Relaxed structures from a DFT study of an O vacancy in a stack of monoclinic ZrO2(010) between TiN(001) electrodes with 5.5 more O per nm²

They can include metastable forms and reference structures, such as a clean host or a free molecule. Learned potentials proposed many of the starting structures, and made any amorphous part.

A periodic cell (N60O123Ti60Zr56), relaxed in r2SCAN:
299
Lattice="10.6607 0 0 3.6445 10.1684 0 0.5174 -0.2549 30.6042" pbc="T T T"
Ti 5.009 3.559 0.007
Ti 3.39 6.143 0.013
Ti 5.846 7.725 0.013
Ti 12.183 8.536 0.02
N 4.843 1.32 0.136
N 11.291 2.221 0.096
N 7.22 3.022 0.133
N 11.966 6.396 0.142
Ti 9.873 6.654 0.133
Ti 8.298 9.299 0.051
N 6.122 9.85 0.116
N 8.946 0.429 0.196
N 3.071 3.89 0.193
N 5.419 5.628 0.184
N 7.842 7.242 0.23
N 3.693 8.155 0.177
N 10.233 8.935 0.22
N 9.574 4.689 0.263
N 0.375 0.082 2.22
Ti 8.988 0.5 2.21
N 6.895 0.918 2.187
Ti 4.81 1.35 2.183
N 2.75 1.762 2.194
Ti 11.343 2.141 2.152
N 9.276 2.584 2.178
Ti 7.214 3.011 2.217
N 5.132 3.466 2.163
Ti 3.057 3.824 2.229
N 11.67 4.283 2.162
N 7.506 5.137 2.215
N 3.38 6.027 2.176
N 9.91 6.815 2.22
N 5.771 7.723 2.182
Ti 3.708 8.195 2.222
N 12.292 8.535 2.188
N 8.159 9.389 2.165
Ti 6.07 9.886 2.19
Ti 9.584 4.659 2.264
Ti 5.435 5.584 2.253
Ti 11.988 6.408 2.253
Ti 7.833 7.249 2.273
Ti 10.235 8.986 2.264
N 8.961 0.497 4.346
Ti 6.898 0.918 4.345
N 4.82 1.338 4.316
Ti 2.75 1.753 4.329
N 11.352 2.18 4.317
Ti 9.288 2.594 4.335
N 7.212 3.03 4.32
Ti 5.13 3.449 4.315
N 3.069 3.877 4.33
Ti 11.678 4.274 4.291
Ti 7.514 5.137 4.341
N 5.45 5.586 4.336
Ti 3.383 6.006 4.296
N 11.978 6.411 4.338
Ti 9.906 6.827 4.336
Ti 5.762 7.721 4.313
N 3.696 8.132 4.344
Ti 12.292 8.552 4.341
N 10.22 8.96 4.345
Ti 8.151 9.402 4.277
N 6.079 9.824 4.322
Ti 0.362 0.09 4.376
N 9.596 4.706 4.351
N 7.834 7.269 4.356
Ti 4.808 1.302 6.439
N 2.762 1.757 6.445
Ti 7.24 3.022 6.419
N 5.15 3.46 6.445
Ti 3.057 3.881 6.443
Ti 9.607 4.673 6.439
Ti 5.435 5.618 6.423
Ti 12.002 6.389 6.422
Ti 7.814 7.305 6.433
Ti 3.703 8.107 6.447
Ti 10.188 8.981 6.431
N 8.142 9.39 6.448
N 0.347 0.078 6.512
Ti 8.956 0.538 6.456
N 6.891 0.919 6.482
Ti 11.354 2.202 6.479
N 9.29 2.6 6.485
N 11.675 4.296 6.493
N 7.525 5.154 6.461
N 3.382 6.007 6.482
N 9.901 6.828 6.485
N 5.755 7.712 6.484
N 12.283 8.553 6.491
Ti 6.085 9.82 6.473
N 4.865 1.407 8.409
N 3.134 3.84 8.434
N 5.476 5.566 8.421
N 11.966 6.473 8.414
N 5.982 9.825 8.434
N 11.401 2.167 8.471
N 7.228 3.031 8.509
N 9.576 4.687 8.464
N 7.857 7.281 8.508
N 10.19 8.947 8.465
N 8.93 0.552 8.602
Ti 5.16 3.473 8.572
Ti 9.93 6.742 8.636
N 3.673 8.109 8.579
Ti 0.32 0.152 8.712
Ti 6.902 0.97 8.668
Ti 7.467 5.163 8.713
Ti 12.253 8.496 8.672
Ti 5.724 7.76 8.794
Ti 11.756 4.254 8.945
Ti 3.352 6.001 8.906
Ti 2.895 1.636 9.015
Ti 9.326 2.698 9.038
Ti 8.279 9.216 9.037
O 3.709 0.393 10.281
O 2.089 5.164 10.325
O 5.094 3.389 10.533
O 10.665 3.563 10.472
O 7.467 5.068 10.543
O 10.144 6.259 10.512
O 6.09 8.125 10.54
O 10.731 0.557 10.635
O 6.796 0.827 10.604
O 4.331 6.101 10.586
O 12.008 8.592 10.572
O 2.472 2.508 10.683
O 8.932 8.622 10.758
O 8.552 2.529 10.954
Zr 8.78 0.291 11.48
Zr 3.525 4.404 11.532
Zr 9.134 4.655 11.548
Zr 6.417 2.512 11.849
Zr 11.529 2.16 11.941
Zr 10.579 7.616 11.96
Zr 7.843 9.791 11.982
Zr 5.229 7.208 12.124
O 4.887 1.299 12.82
O 9.084 6.286 12.837
O 3.64 6.071 12.927
O 10.046 1.098 12.994
O 2.159 0.962 13.125
O 2.265 3.581 13.074
O 10.337 3.637 13.103
O 4.983 3.702 13.133
O 7.664 3.717 13.109
O 12.046 8.882 13.052
O 7.466 1.123 13.165
O 4.154 8.588 13.153
O 6.735 8.599 13.18
O 11.625 6.335 13.314
O 9.394 8.824 13.256
O 6.379 6.172 13.409
Zr 3.589 2.297 14.133
Zr 13.299 7.404 14.072
Zr 8.924 2.341 14.169
Zr 8.036 7.302 14.224
Zr 6.221 4.539 14.621
Zr 11.573 4.638 14.564
Zr 5.346 9.629 14.565
Zr 10.745 9.714 14.629
O 3.446 0.576 15.29
O 8.729 0.657 15.408
O 2.53 5.723 15.369
O 7.892 5.661 15.417
O 2.135 3.203 15.691
O 4.782 3.195 15.685
O 7.461 3.172 15.741
O 10.149 3.241 15.674
O 3.899 8.3 15.685
O 9.249 8.284 15.736
O 11.904 8.324 15.71
O 6.562 8.296 15.751
O 0.779 0.624 15.995
O 6.079 0.633 16.029
O 10.571 5.71 16.026
O 5.243 5.681 16.06
Zr 3.535 4.619 16.744
Zr 8.902 4.588 16.797
Zr 8.015 9.679 16.762
Zr 13.366 9.683 16.759
Zr 6.171 2.317 17.226
Zr 11.526 2.315 17.186
Zr 5.307 7.407 17.208
Zr 10.652 7.404 17.212
O 4.447 1.227 17.934
O 9.807 1.239 17.927
O 3.602 6.317 17.942
O 8.954 6.311 17.955
O 2.284 3.696 18.258
O 7.623 3.696 18.285
O 10.297 3.697 18.334
O 6.772 8.796 18.289
O 12.097 8.793 18.272
O 4.948 3.699 18.359
O 4.107 8.8 18.351
O 9.439 8.792 18.367
O 1.804 1.224 18.681
O 7.095 1.238 18.72
O 6.28 6.331 18.68
O 11.601 6.318 18.688
Zr 3.498 2.302 19.365
Zr 8.86 2.294 19.375
Zr 8.005 7.408 19.391
Zr 13.33 7.404 19.387
Zr 6.241 4.634 19.801
Zr 11.559 4.592 19.807
Zr 5.378 9.67 19.848
Zr 10.716 9.671 19.837
O 8.804 0.574 20.52
O 2.61 5.675 20.538
O 7.966 5.674 20.544
O 3.492 0.613 20.611
O 2.119 3.21 20.947
O 4.788 3.179 20.9
O 10.11 3.186 20.876
O 3.942 8.281 20.889
O 9.254 8.309 20.912
O 7.453 3.241 20.962
O 6.6 8.285 20.953
O 11.926 8.27 20.95
O 0.765 0.599 21.279
O 5.28 5.65 21.297
O 10.588 5.638 21.293
O 6.225 0.56 21.428
Zr 8.905 4.547 22.011
Zr 3.531 4.61 22.022
Zr 13.371 9.682 22.011
Zr 8.043 9.653 22.054
Zr 6.07 2.397 22.315
Zr 11.503 2.331 22.434
Zr 10.649 7.36 22.421
Zr 5.338 7.372 22.452
O 9.75 1.227 23.206
O 8.922 6.241 23.159
O 3.599 6.314 23.151
O 4.74 1.124 23.366
O 2.291 3.695 23.504
O 4.931 3.7 23.539
O 6.751 8.729 23.488
O 4.074 8.765 23.526
O 12.03 8.824 23.485
O 7.578 3.264 23.602
O 10.305 3.727 23.556
O 9.395 8.684 23.565
O 1.896 1.18 23.735
O 6.278 6.203 23.891
O 11.627 6.32 23.876
Zr 3.509 2.281 24.625
Zr 7.93 7.297 24.631
Zr 13.301 7.383 24.605
Zr 9.044 2.354 24.806
Zr 5.271 9.731 25.041
Zr 6.273 4.5 25.149
Zr 11.639 4.667 25.131
Zr 10.578 9.494 25.075
O 8.441 0.645 25.647
O 3.244 0.607 25.805
O 7.94 5.625 25.799
O 2.643 5.702 25.863
O 4.862 3.09 26.071
O 2.221 3.168 26.144
O 10.273 3.324 26.103
O 9.169 8.218 26.131
O 3.805 8.332 26.055
O 6.449 8.295 26.135
O 11.844 8.338 26.127
O 11.093 0.752 26.209
O 5.817 0.502 26.275
O 7.565 3.172 26.343
O 10.589 5.86 26.438
O 5.223 5.578 26.463
Zr 7.818 9.588 27.283
Zr 13.276 9.697 27.297
Zr 3.665 4.37 27.353
Zr 9.117 4.701 27.367
Zr 5.08 7.329 27.545
Zr 6.2 2.041 27.576
Zr 11.597 2.246 27.688
Zr 10.586 7.64 27.723
O 4.426 1.106 28.365
O 4.165 8.943 28.423
O 2.089 0.758 28.629
O 7.472 0.873 28.633
O 10.051 3.314 28.601
O 2.086 3.767 28.628
O 12.287 8.368 28.644
O 10.2 0.985 28.674
O 5.277 3.489 28.668
O 3.912 5.977 28.663
O 6.573 7.711 28.743
O 9.137 8.795 28.673
O 7.75 4.867 28.773
O 10.122 6.122 28.841
Ti 0.75 -0.121 29.996
Ti 3.333 1.228 30.067
Ti 9.81 2.404 30.307
Ti 7.422 0.752 30.475
Ti 7.952 4.891 30.549
Ti 12.311 4.018 30.593

A periodic cell (N60O123Ti60Zr56, net moment 1 μB), relaxed in r2SCAN:
299
Lattice="10.6607 0 0 3.6445 10.1684 0 0.5174 -0.2549 30.6042" pbc="T T T"
Ti 5.838 7.708 0.014
Ti 8.292 9.283 0.019
N 4.839 1.315 0.142
N 11.266 2.239 0.108
N 7.215 3.029 0.149
N 11.96 6.4 0.142
Ti 9.871 6.655 0.092
N 6.119 9.85 0.113
N 8.94 0.425 0.196
N 3.06 3.891 0.197
N 5.412 5.625 0.191
N 7.843 7.239 0.231
N 3.684 8.148 0.189
N 10.228 8.942 0.221
N 9.569 4.694 0.255
Ti 11.331 2.146 2.146
N 0.367 0.082 2.223
Ti 8.98 0.498 2.206
N 6.886 0.919 2.193
Ti 4.802 1.348 2.183
N 2.741 1.762 2.197
N 9.267 2.587 2.19
Ti 7.209 3.014 2.218
N 5.123 3.466 2.168
Ti 3.045 3.828 2.229
N 11.661 4.286 2.166
N 7.502 5.139 2.22
N 3.372 6.025 2.182
N 9.905 6.818 2.215
N 5.765 7.721 2.193
Ti 3.695 8.193 2.221
N 12.284 8.537 2.191
N 8.152 9.387 2.163
Ti 6.062 9.884 2.183
Ti 9.582 4.664 2.261
Ti 5.427 5.583 2.259
Ti 11.979 6.412 2.252
Ti 7.835 7.249 2.274
Ti 10.23 8.983 2.264
N 8.954 0.497 4.348
Ti 6.89 0.918 4.346
N 4.812 1.337 4.317
Ti 2.743 1.751 4.331
N 11.344 2.18 4.32
Ti 9.281 2.592 4.339
N 7.205 3.03 4.324
Ti 5.123 3.449 4.322
N 3.061 3.877 4.331
Ti 11.671 4.273 4.298
Ti 7.509 5.137 4.344
N 5.443 5.587 4.339
Ti 3.375 6.007 4.304
N 11.971 6.411 4.337
Ti 9.901 6.827 4.34
Ti 5.756 7.721 4.318
N 3.689 8.132 4.347
Ti 12.285 8.553 4.35
N 10.213 8.96 4.345
Ti 8.144 9.401 4.282
N 6.072 9.822 4.323
Ti 0.356 0.089 4.375
N 9.591 4.706 4.351
N 7.828 7.268 4.357
Ti 4.802 1.302 6.444
N 2.755 1.756 6.445
Ti 7.233 3.021 6.423
N 5.144 3.461 6.448
Ti 3.051 3.881 6.447
Ti 9.602 4.673 6.44
Ti 5.43 5.617 6.426
Ti 11.995 6.388 6.424
Ti 7.811 7.304 6.437
Ti 10.18 8.98 6.435
N 8.135 9.389 6.448
N 0.34 0.078 6.51
Ti 8.948 0.536 6.461
N 6.884 0.918 6.485
Ti 11.348 2.2 6.485
N 9.284 2.599 6.485
N 11.668 4.294 6.494
N 7.52 5.152 6.463
N 3.376 6.007 6.484
N 9.897 6.826 6.487
N 5.749 7.712 6.489
Ti 3.696 8.107 6.451
N 12.277 8.553 6.495
Ti 6.08 9.819 6.482
N 4.86 1.413 8.412
N 3.128 3.843 8.435
N 5.471 5.567 8.425
N 11.962 6.468 8.419
N 5.965 9.829 8.439
N 11.393 2.164 8.473
N 7.223 3.028 8.512
N 9.573 4.683 8.466
N 7.855 7.274 8.513
N 10.183 8.944 8.47
N 8.922 0.551 8.601
Ti 5.156 3.475 8.579
Ti 9.933 6.728 8.647
N 3.666 8.109 8.581
Ti 0.313 0.15 8.729
Ti 6.894 0.97 8.681
Ti 7.464 5.162 8.723
Ti 12.247 8.497 8.679
Ti 5.711 7.75 8.799
Ti 3.343 5.996 8.915
Ti 2.896 1.627 9.025
Ti 9.317 2.694 9.049
Ti 11.754 4.244 8.958
Ti 8.281 9.192 9.058
O 3.713 0.382 10.282
O 2.088 5.158 10.333
O 5.092 3.392 10.533
O 10.66 3.557 10.476
O 7.468 5.065 10.547
O 10.144 6.253 10.515
O 6.089 8.121 10.535
O 10.729 0.547 10.633
O 6.788 0.824 10.602
O 4.323 6.107 10.586
O 12.004 8.59 10.571
O 2.469 2.501 10.675
O 8.927 8.611 10.763
O 8.547 2.524 10.951
Zr 8.778 0.286 11.494
Zr 3.531 4.408 11.546
Zr 9.135 4.649 11.562
Zr 6.415 2.512 11.861
Zr 11.536 2.155 11.956
Zr 10.587 7.605 11.975
Zr 7.845 9.794 11.996
Zr 5.234 7.207 12.13
O 4.893 1.3 12.824
O 9.092 6.281 12.843
O 3.651 6.065 12.932
O 10.049 1.095 12.992
O 12.051 8.879 13.048
O 2.168 0.953 13.117
O 2.269 3.573 13.07
O 10.342 3.632 13.104
O 4.989 3.699 13.131
O 7.67 3.713 13.108
O 7.471 1.12 13.159
O 4.156 8.584 13.152
O 6.739 8.591 13.177
O 11.635 6.331 13.31
O 9.398 8.822 13.252
O 6.386 6.166 13.405
Zr 3.591 2.294 14.146
Zr 13.305 7.402 14.081
Zr 8.927 2.339 14.181
Zr 8.038 7.299 14.233
Zr 6.225 4.539 14.63
Zr 11.576 4.635 14.575
Zr 5.35 9.622 14.575
Zr 10.747 9.709 14.637
O 3.449 0.569 15.285
O 8.731 0.652 15.405
O 2.534 5.717 15.368
O 7.895 5.657 15.418
O 2.14 3.199 15.687
O 4.786 3.193 15.68
O 7.467 3.168 15.736
O 10.154 3.24 15.672
O 3.905 8.296 15.681
O 6.569 8.289 15.749
O 9.256 8.282 15.729
O 11.911 8.317 15.702
O 0.784 0.624 15.987
O 6.079 0.634 16.017
O 10.575 5.709 16.021
O 5.248 5.676 16.056
Zr 3.541 4.613 16.752
Zr 8.909 4.582 16.805
Zr 8.022 9.674 16.769
Zr 13.375 9.679 16.764
Zr 6.179 2.31 17.23
Zr 11.535 2.31 17.197
Zr 5.319 7.394 17.221
Zr 10.661 7.4 17.216
O 4.455 1.225 17.927
O 9.818 1.237 17.923
O 3.608 6.314 17.936
O 8.963 6.305 17.953
O 2.295 3.693 18.257
O 7.63 3.692 18.285
O 10.306 3.696 18.331
O 4.112 8.794 18.344
O 6.776 8.783 18.283
O 12.106 8.784 18.261
O 4.958 3.695 18.355
O 9.441 8.79 18.351
O 1.809 1.222 18.673
O 7.115 1.228 18.695
O 6.281 6.314 18.684
O 11.61 6.314 18.684
Zr 3.517 2.304 19.38
Zr 8.866 2.294 19.378
Zr 8.005 7.394 19.391
Zr 13.337 7.399 19.389
Zr 6.242 4.602 19.825
Zr 11.567 4.593 19.817
Zr 5.384 9.673 19.843
Zr 10.716 9.669 19.832
O 8.811 0.571 20.509
O 2.632 5.666 20.533
O 7.968 5.662 20.542
O 3.486 0.594 20.568
O 2.132 3.203 20.943
O 4.809 3.166 20.908
O 10.119 3.193 20.871
O 3.948 8.28 20.884
O 6.607 8.28 20.95
O 9.268 8.287 20.89
O 11.937 8.273 20.939
O 7.465 3.21 20.96
O 0.777 0.597 21.281
O 10.61 5.649 21.292
O 5.298 5.652 21.302
O 6.199 0.56 21.371
Zr 3.565 4.593 22.01
Zr 8.906 4.559 22.012
Zr 8.05 9.655 22.024
Zr 13.375 9.681 21.999
Zr 6.156 2.348 22.399
Zr 11.509 2.334 22.43
Zr 10.663 7.375 22.422
Zr 5.345 7.379 22.453
O 9.735 1.238 23.179
O 3.618 6.304 23.155
O 8.936 6.273 23.156
O 4.607 1.162 23.255
O 2.31 3.706 23.496
O 10.319 3.726 23.545
O 6.764 8.746 23.488
O 9.425 8.736 23.537
O 4.086 8.77 23.525
O 12.071 8.807 23.471
O 7.629 3.487 23.55
O 4.975 3.69 23.556
O 1.844 1.209 23.778
O 6.282 6.247 23.908
O 11.637 6.312 23.871
Zr 3.517 2.296 24.605
Zr 7.964 7.334 24.618
Zr 13.307 7.378 24.596
Zr 8.967 2.354 24.727
Zr 10.643 9.632 25.008
Zr 5.296 9.725 25.032
Zr 6.27 4.541 25.134
Zr 11.621 4.645 25.104
O 3.293 0.614 25.766
O 8.576 0.663 25.766
O 7.933 5.676 25.82
O 2.631 5.694 25.872
O 4.836 3.123 26.083
O 2.198 3.172 26.141
O 10.236 3.299 26.078
O 3.829 8.316 26.052
O 9.197 8.277 26.093
O 11.869 8.373 26.097
O 6.481 8.321 26.169
O 5.86 0.555 26.278
O 11.189 0.707 26.272
O 7.538 3.206 26.312
O 10.581 5.854 26.415
O 5.21 5.599 26.466
Zr 7.88 9.634 27.224
Zr 3.629 4.402 27.319
Zr 9.105 4.694 27.326
Zr 13.299 9.687 27.261
Zr 5.104 7.336 27.539
Zr 6.205 2.095 27.573
Zr 10.589 7.65 27.648
Zr 11.581 2.25 27.666
O 4.436 1.123 28.363
O 4.189 8.937 28.446
O 10.04 3.314 28.59
O 2.072 3.782 28.633
O 12.272 8.38 28.636
O 2.09 0.79 28.651
O 7.448 0.923 28.659
O 10.202 0.982 28.685
O 5.272 3.511 28.69
O 3.901 5.991 28.667
O 9.141 8.79 28.662
O 7.759 4.842 28.772
O 10.13 6.147 28.821
O 6.573 7.641 28.783
Ti 0.755 -0.117 29.979
Ti 3.35 1.229 30.058
Ti 9.802 2.396 30.28
Ti 7.401 0.758 30.478
Ti 7.958 4.887 30.541
Ti 5.519 3.328 30.6
Ti 12.301 4.013 30.562
Ti 3.893 5.895 30.595
Ti 12.688 8.296 30.586

A periodic cell (N60O123Ti60Zr56), relaxed in HSE06:
299
Lattice="10.6607 0 0 3.6445 10.1684 0 0.5174 -0.2549 30.6042" pbc="T T T"
Ti 4.977 3.62 0.041
Ti 11.805 4.282 0.013
Ti 3.362 6.162 0.044
N 11.224 2.254 0.13
Ti 5.81 7.694 0.06
Ti 12.159 8.543 0.058
Ti 8.302 9.237 0.066
N 6.128 9.848 0.123
N 8.931 0.431 0.207
N 4.833 1.308 0.159
N 7.197 3.034 0.171
N 3.053 3.924 0.217
N 5.394 5.628 0.207
N 11.949 6.4 0.165
Ti 9.859 6.644 0.165
N 3.664 8.17 0.201
N 10.216 8.938 0.236
N 9.55 4.691 0.283
N 7.836 7.241 0.259
N 0.361 0.086 2.227
Ti 8.965 0.525 2.224
N 6.873 0.926 2.193
Ti 4.797 1.348 2.192
N 2.73 1.764 2.198
Ti 11.308 2.129 2.162
N 9.25 2.594 2.186
N 5.103 3.475 2.163
N 11.654 4.292 2.16
N 7.483 5.147 2.228
N 3.361 6.044 2.182
N 9.895 6.814 2.228
N 5.749 7.727 2.197
Ti 3.694 8.24 2.244
N 12.274 8.542 2.191
N 8.142 9.387 2.163
Ti 6.066 9.916 2.216
Ti 7.188 3.001 2.251
Ti 3.023 3.787 2.261
Ti 9.569 4.644 2.306
Ti 5.403 5.582 2.296
Ti 11.976 6.416 2.287
Ti 7.822 7.263 2.313
Ti 10.211 9.02 2.295
N 8.937 0.505 4.345
N 4.797 1.345 4.326
Ti 2.734 1.749 4.336
N 11.336 2.185 4.316
Ti 9.263 2.603 4.34
N 7.188 3.041 4.326
Ti 5.107 3.47 4.31
N 3.051 3.883 4.333
Ti 11.668 4.279 4.289
Ti 7.489 5.157 4.338
Ti 3.369 6.023 4.293
N 11.958 6.411 4.345
Ti 9.891 6.838 4.333
Ti 5.746 7.72 4.315
N 3.677 8.139 4.348
Ti 12.265 8.555 4.336
Ti 8.143 9.393 4.28
N 6.058 9.828 4.333
Ti 0.325 0.092 4.381
Ti 6.883 0.917 4.356
N 9.578 4.714 4.355
N 5.433 5.598 4.353
N 7.817 7.273 4.376
N 10.204 8.963 4.36
Ti 8.924 0.562 6.432
Ti 4.79 1.299 6.447
N 2.743 1.761 6.426
Ti 7.223 3.033 6.389
N 5.132 3.478 6.44
Ti 3.028 3.879 6.414
Ti 9.605 4.673 6.394
Ti 5.407 5.64 6.404
Ti 11.997 6.385 6.392
Ti 7.802 7.318 6.424
Ti 3.687 8.11 6.428
Ti 10.156 8.979 6.422
N 0.315 0.094 6.499
N 6.865 0.935 6.494
Ti 11.326 2.217 6.452
N 9.265 2.606 6.484
N 11.661 4.296 6.49
N 7.509 5.153 6.46
N 3.367 6.017 6.476
N 9.896 6.822 6.48
N 5.732 7.728 6.503
N 12.268 8.558 6.496
N 8.122 9.401 6.457
Ti 6.076 9.827 6.476
N 4.84 1.478 8.391
N 11.367 2.175 8.443
N 3.12 3.84 8.407
N 9.579 4.689 8.448
N 5.451 5.589 8.417
N 11.962 6.457 8.41
N 5.896 9.875 8.427
N 7.204 3.044 8.495
N 7.878 7.26 8.506
N 10.188 8.922 8.458
N 8.895 0.574 8.576
Ti 5.118 3.511 8.552
Ti 9.962 6.646 8.627
N 3.65 8.108 8.56
Ti 0.282 0.203 8.677
Ti 6.911 1.043 8.656
Ti 7.457 5.147 8.695
Ti 12.251 8.472 8.656
Ti 5.647 7.746 8.771
Ti 11.762 4.22 8.922
Ti 3.336 5.984 8.895
Ti 2.928 1.558 9.027
Ti 9.31 2.715 9.01
Ti 8.361 9.079 9.051
O 3.784 0.285 10.222
O 2.103 5.09 10.31
O 5.085 3.421 10.532
O 10.655 3.547 10.456
O 7.5 5.068 10.513
O 10.176 6.233 10.516
O 6.054 8.091 10.496
O 10.691 0.573 10.604
O 6.776 0.851 10.584
O 4.287 6.126 10.596
O 12.001 8.611 10.551
O 2.466 2.396 10.657
O 8.978 8.561 10.776
O 8.528 2.543 10.939
Zr 8.761 0.312 11.455
Zr 3.542 4.439 11.55
Zr 9.145 4.647 11.54
Zr 6.412 2.526 11.836
Zr 11.526 2.151 11.919
Zr 10.607 7.596 11.96
Zr 7.908 9.782 11.966
Zr 5.237 7.223 12.118
O 4.867 1.313 12.787
O 9.107 6.288 12.833
O 10.02 1.119 12.949
O 3.672 6.082 12.941
O 12.058 8.872 13.045
O 2.281 3.583 13.056
O 10.348 3.637 13.099
O 4.997 3.7 13.138
O 7.666 3.714 13.102
O 2.123 0.994 13.173
O 7.46 1.127 13.154
O 4.183 8.58 13.178
O 6.766 8.62 13.151
O 11.658 6.331 13.32
O 9.422 8.821 13.251
O 6.396 6.189 13.403
Zr 3.589 2.3 14.128
Zr 13.317 7.404 14.082
Zr 8.928 2.343 14.155
Zr 8.051 7.302 14.21
Zr 6.234 4.552 14.615
Zr 11.588 4.637 14.56
Zr 5.373 9.635 14.572
Zr 10.771 9.715 14.621
O 3.469 0.579 15.286
O 8.749 0.656 15.389
O 2.541 5.722 15.37
O 7.907 5.666 15.405
O 2.141 3.214 15.686
O 4.789 3.208 15.68
O 7.465 3.188 15.735
O 10.153 3.246 15.665
O 3.914 8.31 15.695
O 6.58 8.305 15.745
O 9.265 8.289 15.727
O 11.921 8.335 15.711
O 0.793 0.623 15.999
O 6.099 0.632 16.024
O 10.583 5.708 16.022
O 5.253 5.686 16.055
Zr 3.554 4.626 16.74
Zr 8.918 4.595 16.786
Zr 8.042 9.683 16.753
Zr 13.385 9.691 16.756
Zr 6.186 2.315 17.218
Zr 11.537 2.315 17.181
Zr 5.324 7.408 17.204
Zr 10.668 7.4 17.207
O 4.474 1.226 17.929
O 9.83 1.241 17.924
O 3.634 6.316 17.947
O 8.98 6.312 17.951
O 2.307 3.688 18.251
O 7.647 3.689 18.278
O 10.319 3.69 18.327
O 6.798 8.79 18.281
O 12.124 8.785 18.27
O 4.974 3.689 18.356
O 4.132 8.791 18.351
O 9.467 8.783 18.363
O 1.827 1.225 18.672
O 7.124 1.238 18.707
O 6.311 6.333 18.669
O 11.631 6.317 18.675
Zr 3.512 2.294 19.355
Zr 8.873 2.29 19.365
Zr 8.024 7.409 19.38
Zr 13.347 7.402 19.38
Zr 6.258 4.645 19.792
Zr 11.579 4.596 19.798
Zr 5.399 9.676 19.843
Zr 10.738 9.678 19.834
O 8.813 0.578 20.521
O 2.614 5.68 20.539
O 7.974 5.683 20.538
O 3.501 0.61 20.597
O 2.124 3.22 20.941
O 4.79 3.193 20.893
O 10.117 3.198 20.867
O 3.956 8.292 20.884
O 9.271 8.319 20.904
O 11.94 8.284 20.949
O 7.456 3.261 20.957
O 6.613 8.297 20.951
O 0.777 0.601 21.274
O 10.596 5.643 21.279
O 5.287 5.652 21.288
O 6.226 0.573 21.412
Zr 3.541 4.613 22.013
Zr 8.925 4.556 21.988
Zr 8.064 9.657 22.046
Zr 13.398 9.688 22.006
Zr 6.063 2.405 22.301
Zr 11.509 2.328 22.434
Zr 5.358 7.37 22.446
Zr 10.67 7.359 22.413
O 8.948 6.243 23.149
O 3.624 6.312 23.143
O 9.764 1.23 23.196
O 4.71 1.149 23.32
O 2.296 3.692 23.493
O 4.935 3.7 23.537
O 6.787 8.709 23.487
O 4.109 8.757 23.522
O 12.07 8.804 23.484
O 7.57 3.248 23.597
O 10.306 3.719 23.551
O 9.437 8.694 23.553
O 1.886 1.189 23.751
O 6.299 6.205 23.895
O 11.639 6.321 23.88
Zr 3.504 2.294 24.617
Zr 7.958 7.274 24.619
Zr 13.331 7.36 24.6
Zr 9.035 2.36 24.791
Zr 5.309 9.723 25.044
Zr 11.633 4.666 25.137
Zr 10.647 9.467 25.067
Zr 6.271 4.504 25.156
O 8.484 0.636 25.628
O 3.279 0.608 25.773
O 7.946 5.619 25.801
O 2.643 5.69 25.85
O 3.85 8.307 26.044
O 4.842 3.1 26.074
O 2.207 3.172 26.149
O 10.253 3.315 26.101
O 9.237 8.204 26.1
O 11.891 8.325 26.136
O 11.151 0.717 26.234
O 6.505 8.308 26.174
O 5.873 0.501 26.253
O 7.542 3.168 26.335
O 5.225 5.568 26.476
O 10.602 5.834 26.466
Zr 7.931 9.595 27.194
Zr 13.339 9.658 27.277
Zr 3.649 4.377 27.374
Zr 9.123 4.69 27.394
Zr 6.169 2.064 27.581
Zr 5.107 7.306 27.567
Zr 11.592 2.242 27.702
Zr 10.617 7.623 27.74
O 4.436 1.049 28.358
O 4.198 8.934 28.43
O 10.052 3.303 28.616
O 2.077 3.767 28.642
O 2.06 0.818 28.692
O 7.41 0.947 28.685
O 10.189 0.952 28.652
O 5.233 3.474 28.683
O 3.907 5.976 28.673
O 12.286 8.395 28.658
O 9.13 8.745 28.656
O 7.779 4.841 28.812
O 6.531 7.595 28.825
O 10.142 6.126 28.866
Ti 0.683 -0.092 29.977
Ti 3.366 1.155 30.075
Ti 9.801 2.487 30.361
Ti 7.394 0.8 30.494
Ti 7.931 4.902 30.59
